Relaxed structures from a DFT study of the aqueous cleavage of the Si-Cl bond of Si(OSiH3)(OH)2-Cl (a cluster model of SiO2 with leftover Cl) by water; 3 further explicit waters

They can include metastable forms and fragments. Learned potentials proposed many of the starting structures.

The reactants' complex (1 Cl, 13 H, 7 O and 2 Si atoms, singlet), relaxed in B3LYP-D4 in a continuum of water:
23
pbc="F F F"
O -1.357 0.984 -0.8
Si -1.117 -0.606 -0.667
O 0.33 -1.022 -0.057
O -1.276 -1.243 -2.138
Si -1.401 -2.553 -3.136
Cl -2.583 -1.422 0.573
O 2.468 0.775 -0.544
O -0.877 2.543 1.274
O 1.697 1.819 1.85
O 0.843 -0.702 2.5
H -1.197 1.576 -0.005
H 1.754 0.103 -0.529
H -1.51 -2.049 -4.522
H -2.609 -3.331 -2.777
H -0.195 -3.402 -2.993
H -1.428 2.304 2.036
H 2.354 2.382 2.286
H 0.052 2.347 1.553
H 2.27 1.334 -1.312
H 1.166 0.23 2.452
H 2.083 1.555 0.975
H 0.49 -0.951 0.935
H 0.044 -0.67 3.049

The products' complex (1 Cl, 13 H, 7 O and 2 Si atoms, singlet), relaxed in B3LYP-D4 in a continuum of water:
23
pbc="F F F"
O -1.735 0.093 0.212
Si -0.57 1.149 -0.213
O 0.686 1.113 0.872
O -1.229 2.621 -0.235
Si -2.548 3.6 -0.376
Cl -1.02 -2.912 -0.091
O 0.103 0.851 -1.662
O 1.247 -2.618 2.026
O 2.407 -0.882 0.606
O 1.338 -1.616 -1.639
H -1.541 -0.876 0.153
H 0.486 1.244 1.813
H -2.744 3.954 -1.801
H -2.295 4.824 0.417
H -3.75 2.901 0.137
H 2.006 -1.611 1.24
H 0.573 -0.005 -1.795
H 1.737 -3.448 2.142
H 0.49 -2.834 1.424
H 1.842 -0.062 0.754
H 2.156 -1.198 -0.327
H 0.605 -2.184 -1.29
H 1.754 -2.105 -2.367

An intermediate (1 Cl, 13 H, 7 O and 2 Si atoms, singlet), relaxed in B3LYP-D4 in a continuum of water:
23
pbc="F F F"
O 0.971 1.704 1.341
Si 0.043 0.383 0.995
O 0.758 -1.092 0.705
O -1.589 0.477 0.979
Si -2.945 0.201 1.872
Cl 0.044 -0.121 3.299
O 0.063 0.767 -0.793
O -1.702 -0.442 -2.287
O 2.299 0.811 -2.067
O 3.144 -1.367 -0.705
H 1.138 2.301 0.595
H 0.948 0.806 -1.303
H -3.04 1.142 3.011
H -2.991 -1.196 2.362
H -4.092 0.431 0.959
H -1.725 -1.397 -2.11
H 2.75 0.032 -1.648
H -2.6 -0.132 -2.086
H -0.623 0.293 -1.365
H 3.135 -2.188 -1.22
H 2.84 1.583 -1.84
H 0.877 -1.626 1.506
H 2.299 -1.368 -0.2
